Relaxed crystal structures

Mn2Fe3Ge2 (R3m), relaxed in PBE:
{"group": "R3m", "cell": {"a": 3.978, "c": 19.162}, "sites": [["Mn", "3a", 0, 0, 0], ["Mn", "3a", 0, 0, 0.5143], ["Ge", "3a", 0, 0, 0.2535], ["Ge", "3a", 0, 0, 0.7653], ["Fe", "3a", 0, 0, 0.1273], ["Fe", "3a", 0, 0, 0.3835], ["Fe", "3a", 0, 0, 0.6362]]}

Cr2Fe3Ge2 (R3m), relaxed in PBE:
{"group": "R3m", "cell": {"a": 3.968, "c": 19.185}, "sites": [["Cr", "3a", 0, 0, 0], ["Cr", "3a", 0, 0, 0.5138], ["Ge", "3a", 0, 0, 0.253], ["Ge", "3a", 0, 0, 0.7658], ["Fe", "3a", 0, 0, 0.1289], ["Fe", "3a", 0, 0, 0.3832], ["Fe", "3a", 0, 0, 0.6354]]}

Mn4Fe7Ge4 (P-43m), relaxed in PBE:
{"group": "P-43m", "cell": {"a": 5.654}, "sites": [["Fe", "1b", 0.5, 0.5, 0.5], ["Fe", "3c", 0, 0.5, 0.5], ["Fe", "3d", 0.5, 0, 0], ["Mn", "4e", 0.2404, 0.2404, 0.2404], ["Ge", "4e", 0.7568, 0.7568, 0.7568]]}

Cr3Fe5Ge3 (P3m1), relaxed in PBE:
{"group": "P3m1", "cell": {"a": 3.991, "c": 9.721}, "sites": [["Cr", "1a", 0, 0, 0.988], ["Fe", "1b", "1/3", "2/3", 0.0878], ["Ge", "1c", "2/3", "1/3", 0.1553], ["Fe", "1a", 0, 0, 0.2519], ["Cr", "1b", "1/3", "2/3", 0.3356], ["Fe", "1c", "2/3", "1/3", 0.4214], ["Ge", "1a", 0, 0, 0.5009], ["Fe", "1b", "1/3", "2/3", 0.5844], ["Cr", "1c", "2/3", "1/3", 0.6857], ["Fe", "1a", 0, 0, 0.7491], ["Ge", "1b", "1/3", "2/3", 0.8439]]}

Ti2Fe3Ge2 (R3m), relaxed in PBE:
{"group": "R3m", "cell": {"a": 4.086, "c": 19.618}, "sites": [["Ti", "3a", 0, 0, 0], ["Ti", "3a", 0, 0, 0.5144], ["Ge", "3a", 0, 0, 0.2553], ["Ge", "3a", 0, 0, 0.7647], ["Fe", "3a", 0, 0, 0.1295], ["Fe", "3a", 0, 0, 0.3844], ["Fe", "3a", 0, 0, 0.6386]]}
